Relaxed surfaces of Mn5Co2Al (P4/nmm)

Miller indices refer to the conventional cell with roughly a = 4.2 Å, c = 11.7 Å. A slab's termination, or an adsorbate's site, needn't be the most stable one. Unless it was free, the lattice is the bulk crystal's, which may come from another functional.

A (001) slab (2 Al, 4 Co and 10 Mn atoms, net moment 7.3 μB), relaxed in r2SCAN with the first 8 atoms held:
16
Lattice="4.2421 0 0 0 4.2421 0 0 0 24.3233" pbc="T T F"
Mn 1.061 1.061 9.877
Mn 3.182 3.182 9.868
Mn 3.182 1.061 11.343
Mn 1.061 3.182 11.343
Co 1.061 1.061 12.807
Al 3.182 3.182 12.838
Mn 3.182 1.061 14.263
Mn 1.061 3.182 14.263
Mn 1.061 1.061 7.131
Mn 3.182 3.182 7.129
Co 3.182 1.061 8.506
Co 1.061 3.182 8.506
Al 1.061 1.061 15.705
Co 3.182 3.182 15.735
Mn 3.182 1.061 17.211
Mn 1.061 3.182 17.211

A (100) slab (6 Al, 12 Co and 30 Mn atoms, net moment 21.9 μB), relaxed in r2SCAN:
48
Lattice="4.2421 0 0 0 11.5085 0 0 0 24.8852" pbc="T T F"
Mn 3.182 8.623 7.001
Mn 3.182 11.412 6.992
Al 1.061 1.335 7.147
Mn 3.182 2.923 7.128
Mn 1.061 4.405 7.152
Co 3.182 5.773 7.198
Mn 1.061 7.162 7.196
Co 1.061 10.062 7.393
Co 3.182 1.433 9.223
Mn 3.182 4.391 9.239
Mn 3.182 7.128 9.249
Al 3.182 10.079 9.182
Mn 1.061 2.902 9.255
Co 1.061 5.755 9.281
Mn 1.061 8.599 9.326
Mn 1.061 11.486 9.335
Mn 3.182 2.909 11.342
Mn 3.182 11.497 11.345
Al 1.061 1.422 11.413
Mn 1.061 4.389 11.388
Co 3.182 5.757 11.368
Mn 1.061 7.125 11.405
Mn 3.182 8.6 11.366
Co 1.061 10.051 11.432
Mn 1.061 0.012 13.54
Co 3.182 1.458 13.453
Mn 1.061 2.908 13.519
Mn 3.182 4.384 13.48
Co 1.061 5.752 13.517
Mn 3.182 7.119 13.497
Mn 1.061 8.599 13.543
Al 3.182 10.086 13.473
Mn 3.182 0.022 15.55
Mn 3.182 2.909 15.559
Mn 1.061 4.381 15.636
Co 3.182 5.753 15.604
Mn 1.061 7.118 15.647
Mn 3.182 8.607 15.631
Al 1.061 1.429 15.703
Co 1.061 10.076 15.662
Co 3.182 1.447 17.493
Mn 3.182 4.347 17.689
Co 1.061 5.736 17.687
Mn 3.182 7.103 17.733
Al 3.182 10.174 17.738
Mn 1.061 8.585 17.758
Mn 1.061 0.097 17.893
Mn 1.061 2.886 17.884

A (114) slab (12 Al, 24 Co and 60 Mn atoms, net moment 42.5 μB), relaxed in r2SCAN:
96
Lattice="5.9992 0 0 0 16.6255 0 0 0 24.7768" pbc="T T F"
Mn 0 1.607 7.144
Mn 3 1.572 7.098
Mn 1.529 3.753 7.135
Mn 4.47 3.753 7.135
Mn 1.524 7.887 7.132
Mn 4.476 7.887 7.132
Al 0 5.826 7.249
Al 0 9.957 7.199
Mn 1.581 12.036 7.156
Mn 4.418 12.036 7.156
Co 1.484 16.199 7.206
Co 4.515 16.199 7.206
Mn 0 14.154 7.282
Mn 3 14.192 7.298
Co 3 5.821 7.429
Co 3 9.947 7.389
Mn 1.506 1.626 9.227
Mn 4.494 1.626 9.227
Al 3 7.855 9.234
Mn 0 16.127 9.199
Mn 3 16.14 9.202
Co 0 3.708 9.255
Al 3 3.747 9.272
Mn 1.5 5.799 9.345
Mn 4.499 5.799 9.345
Co 0 7.878 9.275
Mn 1.503 9.961 9.344
Mn 4.496 9.961 9.344
Mn 0 12.06 9.284
Mn 3 12.068 9.324
Co 1.5 14.098 9.264
Co 4.499 14.098 9.264
Co 3 1.541 11.332
Co 1.497 11.944 11.337
Co 4.502 11.944 11.337
Mn 0 13.968 11.287
Mn 3 13.967 11.286
Mn 1.498 16.07 11.292
Mn 4.501 16.07 11.292
Al 0 1.556 11.352
Mn 1.501 3.628 11.35
Mn 4.499 3.628 11.35
Al 0 5.693 11.39
Co 3 5.718 11.407
Mn 1.5 7.821 11.382
Mn 4.499 7.821 11.382
Mn 0 9.912 11.414
Mn 3 9.921 11.429
Mn 0 11.814 13.348
Mn 1.499 1.481 13.427
Mn 4.5 1.481 13.427
Co 0 3.568 13.445
Al 3 3.553 13.425
Co 1.502 9.791 13.44
Co 4.497 9.791 13.44
Mn 3 11.823 13.363
Mn 1.499 13.914 13.395
Mn 4.5 13.914 13.395
Co 0 16.017 13.37
Al 3 16.041 13.387
Mn 1.502 5.665 13.485
Mn 4.498 5.665 13.485
Mn 0 7.768 13.491
Mn 3 7.767 13.49
Mn 1.497 11.773 15.433
Mn 4.503 11.773 15.433
Mn 1.5 15.936 15.431
Mn 4.5 15.936 15.431
Al 0 1.362 15.505
Co 3 1.401 15.522
Mn 1.494 3.483 15.55
Mn 4.505 3.483 15.55
Co 1.5 7.637 15.513
Co 4.499 7.637 15.513
Mn 0 9.667 15.453
Mn 3 9.674 15.493
Al 0 13.879 15.543
Co 3 13.857 15.502
Mn 0 5.595 15.575
Mn 3 5.608 15.578
Co 0 15.914 17.347
Co 0 11.788 17.387
Mn 0 7.543 17.479
Mn 3 7.58 17.495
Al 3 15.908 17.528
Mn 1.471 1.357 17.642
Mn 4.528 1.357 17.642
Mn 3 3.502 17.633
Co 1.515 5.535 17.571
Co 4.484 5.535 17.571
Mn 1.418 9.699 17.62
Mn 4.581 9.699 17.62
Al 3 11.777 17.578
Mn 1.476 13.848 17.645
Mn 4.523 13.848 17.645
Mn 0 3.537 17.679

A (113) slab (10 Al, 20 Co and 50 Mn atoms, net moment 37.4 μB), relaxed in r2SCAN with the first 28 atoms held:
80
Lattice="5.9992 0 0 2.9996 14.609 0 0 0 25.7565" pbc="T T F"
Co 5.999 5.147 10.969
Al 3 5.172 10.988
Mn 1.5 3.07 11.249
Mn 4.499 3.07 11.249
Mn 3 0.992 11.528
Mn 5.999 0.984 11.522
Co 4.499 13.599 11.866
Co 7.499 13.599 11.866
Mn 3 11.605 12.21
Mn 5.999 11.597 12.204
Mn 4.499 9.519 12.483
Mn 7.499 9.519 12.483
Al 5.999 7.417 12.744
Co 3 7.442 12.763
Mn 1.5 5.371 13.047
Mn 4.499 5.371 13.047
Co 3 3.3 13.332
Al 5.999 3.324 13.351
Mn 1.5 1.222 13.612
Mn 4.499 1.222 13.612
Mn 5.999 13.746 13.885
Mn 3 13.753 13.891
Co 4.499 11.751 14.229
Co 7.499 11.751 14.229
Mn 3 9.749 14.567
Mn 5.999 9.757 14.573
Mn 4.499 7.671 14.846
Mn 7.499 7.671 14.846
Co 1.537 2.72 7.325
Co 4.463 2.72 7.325
Mn 3 0.697 7.521
Mn 5.999 0.751 7.52
Mn 4.414 13.163 7.709
Mn 7.584 13.163 7.709
Al 5.999 11.092 8.018
Co 3 11.106 8.209
Mn 4.478 9.023 8.264
Mn 7.52 9.023 8.264
Al 5.999 6.983 8.644
Mn 1.522 4.894 8.835
Mn 4.477 4.894 8.835
Co 3 7.015 8.812
Mn 3 2.814 9.215
Mn 5.999 2.849 9.198
Co 1.496 0.828 9.518
Co 4.503 0.828 9.518
Mn 5.999 13.442 9.805
Mn 3 13.451 9.847
Mn 4.498 11.36 10.148
Mn 7.5 11.36 10.148
Al 3 9.257 10.356
Co 5.999 9.285 10.385
Mn 1.507 7.22 10.715
Mn 4.492 7.22 10.715
Al 3 5.567 15.124
Co 5.999 5.592 15.14
Mn 1.507 3.515 15.366
Mn 4.492 3.515 15.366
Al 3 1.49 15.739
Co 5.999 1.463 15.707
Mn 4.501 14.001 15.943
Mn 7.497 14.001 15.943
Mn 5.999 11.917 16.244
Mn 3 11.93 16.278
Co 4.502 9.921 16.6
Co 7.497 9.921 16.6
Mn 5.999 7.926 16.9
Mn 3 7.965 16.922
Co 3 3.733 17.269
Mn 1.529 5.823 17.253
Mn 4.47 5.823 17.253
Al 5.999 3.754 17.441
Mn 1.523 1.73 17.828
Mn 4.476 1.73 17.828
Co 5.999 14.264 17.877
Al 3 14.279 18.065
Mn 4.586 12.225 18.388
Mn 7.413 12.225 18.388
Mn 5.999 10.041 18.573
Mn 3 10.113 18.577
